Relaxed structures from a DFT study of one Al atom on free-standing monolayer 1H-NbS2 with one S vacancy in the upper face

They can include metastable forms and reference structures, such as a clean host or a free molecule. Learned potentials proposed many of the starting structures, and made any amorphous part.

A slab (AlNb16S31), relaxed in rev-vdW-DF2:
48
Lattice="13.3287 0 0 -6.6643 11.543 0 0 0 17" pbc="T T F"
S 8.007 2.646 6.14
S 3.097 11.335 6.16
S -3.213 6.034 6.346
S 4.847 2.813 6.54
S 6.643 5.759 6.482
S 4.995 8.609 6.543
S 8.362 8.581 6.547
S -0.163 11.403 6.494
S 1.628 8.539 6.575
S -1.642 8.609 6.638
S -3.357 11.489 6.636
S 3.308 5.716 6.663
S 0.015 5.618 6.846
S 1.549 2.861 6.855
S -1.685 2.929 7.14
S -6.579 11.479 7.07
Al 11.364 0.681 7.342
Nb 9.447 4.045 7.308
Nb 8.186 0.83 7.884
Nb 6.525 3.826 8.003
Nb 3.293 9.55 8.035
Nb 8.298 6.664 8.109
Nb 4.992 0.927 8.172
Nb 3.38 3.801 8.244
Nb -1.646 6.745 8.239
Nb 5.063 6.682 8.157
Nb 6.747 9.308 8.153
Nb -3.308 9.54 8.212
Nb 0.034 9.578 8.171
Nb 1.934 0.957 8.326
Nb 1.739 6.743 8.262
Nb 0.099 3.872 8.676
S 10.299 0.274 9.373
S 8.288 2.831 9.367
Nb 10.707 2.755 9.449
S 10.045 5.339 9.462
S 6.763 0.008 9.663
S 5.085 2.844 9.729
S 6.68 5.676 9.678
S 1.751 8.727 9.741
S 4.984 8.695 9.685
S 3.417 5.764 9.771
S 8.37 8.523 9.778
S -1.635 8.624 9.79
S 0.073 5.943 9.921
S -3.231 11.432 9.854
S 1.899 2.784 9.973
S -0.892 3.137 10.86

A slab (AlNb16S31), relaxed in rev-vdW-DF2:
48
Lattice="13.3287 0 0 -6.6643 11.543 0 0 0 17" pbc="T T F"
S -1.683 3.061 6.642
S 3.177 11.468 6.646
S -6.622 11.515 6.793
S 3.322 0.015 6.907
S 6.631 0 6.9
S 1.688 2.853 6.856
S 8.296 2.905 6.86
S 0.009 5.81 6.869
S 3.359 5.754 6.93
S 9.978 5.801 6.9
S 1.638 8.628 6.868
S -1.687 8.669 6.893
S 5.036 8.65 6.853
S 8.312 8.653 6.905
S 4.984 2.887 6.952
S 6.655 5.78 6.952
Nb 11.525 1.048 7.852
Nb 1.643 0.936 8.428
Nb 8.34 0.976 8.399
Nb 9.988 3.834 8.4
Nb 0.047 3.851 8.371
Nb 3.353 9.576 8.369
Nb 6.676 9.645 8.423
Nb 5.001 0.955 8.496
Nb 3.299 3.834 8.499
Nb 6.702 3.823 8.499
Nb -1.66 6.749 8.458
Nb 1.669 6.73 8.459
Nb 8.336 6.734 8.496
Nb 4.992 6.765 8.497
Nb -3.347 9.625 8.468
Nb -0.009 9.603 8.457
S 10.185 0.021 9.834
S 11.734 2.719 9.836
S 3.268 0.014 10.025
S 6.716 0.008 10.01
S 1.586 2.838 10.021
S 4.989 2.892 10.047
S 8.378 2.858 10.012
S 0.005 5.728 9.998
S 10.013 5.724 10.012
S 3.334 5.769 10.04
S 6.653 5.773 10.047
S -1.672 8.661 10.036
S 1.708 8.674 9.997
S 5.003 8.749 10.017
S 8.284 8.704 10.025
Al 12.503 0.494 10.358

A slab (AlNb16S31), relaxed in rev-vdW-DF2:
48
Lattice="13.3287 0 0 -6.6643 11.543 0 0 0 17" pbc="T T F"
S 4.402 8.938 6.244
S 8.165 8.14 6.297
S 9.945 0.173 7.07
S -3.15 5.742 7.135
S -1.658 2.95 7.165
S 8.297 2.955 7.231
S 1.482 8.601 7.231
S 6.608 0.058 7.315
S 1.722 2.921 7.326
S 0.044 5.783 7.306
S 3.389 0.07 7.441
S 4.973 2.962 7.403
S 6.318 6.002 7.426
Al -4.644 9.864 7.489
S 3.363 5.836 7.607
Nb 6.058 8.482 7.65
S -1.836 8.771 7.562
S 6.699 11.071 7.991
Nb 8.458 6.549 8.514
Nb 3.235 9.731 8.464
Nb 11.633 1.091 8.644
Nb 8.319 1.012 8.781
Nb 10.004 3.872 8.786
Nb 1.689 1.166 8.918
Nb -0.027 3.827 8.855
Nb 6.756 3.917 8.866
Nb -1.564 6.715 8.881
Nb 0.045 9.712 8.914
Nb 5.055 1.06 8.985
Nb 3.304 3.836 9.027
Nb 1.571 6.745 8.975
Nb 4.965 6.41 9.527
S -5.02 8.761 9.594
Nb -2.874 9.851 9.578
S 5.066 8.753 9.845
S 3.458 11.523 10.191
S 11.638 2.82 10.348
S -3.336 5.831 10.31
S 1.839 8.779 10.336
S 8.397 2.893 10.383
S 6.774 0.081 10.475
S 1.561 2.897 10.538
S 5.085 3.009 10.518
S -0.054 5.717 10.499
S 6.966 5.783 10.555
S 3.308 0.3 10.713
S -1.372 8.545 10.733
S 3.091 5.734 10.756

A slab (AlNb16S31), relaxed in rev-vdW-DF2:
48
Lattice="13.3287 0 0 -6.6643 11.543 0 0 0 17" pbc="T T F"
S -4.146 9.208 6.049
S 5.535 8.131 6.668
S 3.333 0.322 7.23
Nb 7.946 7.727 7.221
S -1.403 8.62 7.303
S 1.634 3.033 7.379
S 3.199 5.803 7.408
S 6.708 0.059 7.546
S 4.993 2.925 7.504
S 11.525 2.967 7.505
S -0.028 5.796 7.461
S 8.298 2.854 7.591
S 6.734 5.576 7.581
S 9.775 5.948 7.621
S 3.375 11.409 7.723
S 1.83 8.765 7.771
Al 5.107 9.869 7.939
S 6.578 11.523 7.949
Nb -3.223 9.742 8.391
Nb 4.93 6.591 8.813
Nb 1.715 1.213 8.908
Nb 4.967 1.004 9.022
Nb 3.3 3.904 9.038
Nb -1.657 6.778 9.015
Nb -0.044 3.887 9.054
Nb 1.542 6.74 9.098
Nb -0.065 9.683 9.088
Nb 8.291 1.005 9.202
Nb 11.542 1.271 9.169
Nb 6.586 3.761 9.182
Nb 9.905 3.874 9.159
S 8.103 8.707 9.38
Nb 8.253 6.308 9.645
Nb 2.864 9.829 9.787
S 5.004 8.797 9.987
S -3.546 11.421 10.318
S -1.97 8.781 10.375
S 1.632 2.915 10.608
S -0.071 5.791 10.645
S 3.289 5.867 10.55
S 6.535 0.038 10.673
S 4.85 2.844 10.661
S -1.675 3.036 10.745
S 8.271 2.922 10.769
S 6.319 5.757 10.803
S -3.166 5.826 10.853
S 1.302 8.569 10.933
S 10.027 0.277 10.951

A slab (AlNb16S31), relaxed in rev-vdW-DF2:
48
Lattice="13.3287 0 0 -6.6643 11.543 0 0 0 17" pbc="T T F"
S -3.255 5.999 6.189
S 5.285 8.547 6.236
S 1.43 8.486 6.269
S 8.187 2.62 6.409
S 6.7 5.648 6.443
S -4.931 8.741 6.409
S -1.68 8.725 6.445
S 3.365 5.654 6.479
S 3.307 0.047 6.58
S 4.977 2.833 6.578
S 0.033 5.575 6.585
S 1.609 2.802 6.722
S 0.06 11.538 6.663
S 11.704 2.763 7.013
Nb 9.745 4.031 7.42
Nb 3.35 9.096 7.39
S 3.375 11.482 7.539
Nb 8.323 6.752 7.925
Nb 1.73 6.621 8.045
Nb 5.045 6.649 7.999
Nb -1.601 6.79 7.961
Nb 6.841 9.527 8.038
Nb 6.691 3.749 8.089
Nb -0.102 9.561 8.074
Nb -3.333 9.65 8.084
Nb 5.008 0.938 8.163
Nb 3.38 3.848 8.167
Nb 1.801 0.934 8.267
Nb 0.132 3.84 8.426
Nb 8.063 0.99 8.511
S 12.922 0.203 8.75
Nb 11.028 1.914 9.187
S -3.28 5.707 9.33
S 8.755 3.088 9.53
S 1.752 8.672 9.481
S 5.018 8.683 9.484
S 6.744 5.759 9.565
S -1.693 8.593 9.639
S 8.335 8.598 9.62
S 5.077 2.878 9.713
S 3.417 5.787 9.657
S 0.03 5.902 9.702
S 1.832 2.835 9.845
Al 3.399 10.212 9.821
S -0.151 11.384 9.845
S -3.298 11.497 9.773
S -1.132 3.153 10.628
S 9.61 0.503 10.811

A slab (AlNb16S31), relaxed in rev-vdW-DF2:
48
Lattice="13.3287 0 0 -6.6643 11.543 0 0 0 17" pbc="T T F"
Al 12.522 0.463 6.722
S -4.983 8.652 6.7
S -3.323 11.529 6.699
S 6.709 0.007 6.846
S 1.569 2.903 6.772
S 5.011 2.897 6.761
S -0.011 5.722 6.836
S 10.011 5.726 6.846
S 3.33 5.771 6.804
S 6.659 5.752 6.761
S -1.652 8.647 6.774
S 1.702 8.688 6.837
S 4.933 8.73 6.773
S 8.361 2.866 6.857
S 10.191 0.035 7.143
S 11.727 2.696 7.143
Nb 1.817 1.015 8.259
Nb 4.94 0.992 8.326
Nb 3.343 3.807 8.326
Nb 5.037 6.741 8.326
Nb 8.274 6.765 8.326
Nb 6.692 9.458 8.26
Nb -3.326 9.613 8.303
Nb 6.654 3.852 8.355
Nb 1.656 6.736 8.365
Nb -1.656 6.755 8.381
Nb -0.017 9.596 8.381
Nb 8.277 1.005 8.474
Nb 0.041 3.919 8.507
Nb 9.93 3.869 8.474
Nb 3.289 9.545 8.507
Nb 11.212 1.22 9.252
S 13.251 0.042 9.524
S 6.569 0.003 9.932
S 1.695 2.85 9.949
S 4.982 2.892 9.91
S 3.355 5.756 9.877
S 6.648 5.779 9.911
S 9.944 5.849 9.933
S 5.042 8.647 9.949
S -5.013 8.694 9.896
S -1.721 8.686 9.928
S -3.375 11.534 9.895
S 8.266 2.921 10.018
S 0.016 5.844 9.991
S 1.609 8.604 9.99
S -1.659 3.232 10.301
S 3.033 11.36 10.3

A slab (Nb16S31), relaxed in rev-vdW-DF2:
47
Lattice="13.3287 0 0 -6.6643 11.543 0 0 0 17" pbc="T T F"
S 3.379 0.003 6.891
S 9.941 0.006 6.902
S 1.688 2.931 6.894
S 5.014 2.902 6.931
S 8.3 2.904 6.933
S 11.63 2.932 6.903
S 6.658 5.75 6.93
S -0.002 5.76 6.945
S 4.97 8.614 6.892
S 8.352 8.614 6.89
S -1.678 8.664 6.943
S 1.675 8.665 6.945
S 6.661 0.007 6.987
S 3.332 5.771 6.988
S 9.989 5.772 6.987
S 13.319 0.005 7.52
Nb 4.979 1.018 8.517
Nb 8.345 1.023 8.521
Nb 1.892 1.088 8.457
Nb 11.432 1.097 8.474
Nb 0.002 3.829 8.496
Nb 3.365 3.806 8.522
Nb 9.952 3.806 8.522
Nb 6.654 3.853 8.52
Nb -1.642 6.744 8.518
Nb 1.645 6.746 8.52
Nb 5.051 6.724 8.521
Nb 8.273 6.72 8.517
Nb 6.669 9.359 8.454
Nb -3.341 9.625 8.492
Nb 0.002 9.594 8.518
Nb 3.35 9.628 8.494
S 6.658 0.002 10.051
S -1.656 2.891 10.089
S 1.647 2.878 10.085
S 5.008 2.896 10.11
S 8.305 2.9 10.109
S -0.003 5.748 10.08
S 3.329 5.773 10.055
S 6.66 5.759 10.11
S 9.992 5.776 10.052
S -4.996 8.675 10.081
S -1.689 8.671 10.077
S 1.687 8.673 10.079
S 4.995 8.678 10.083
S -3.348 11.531 10.082
S 3.334 11.532 10.087
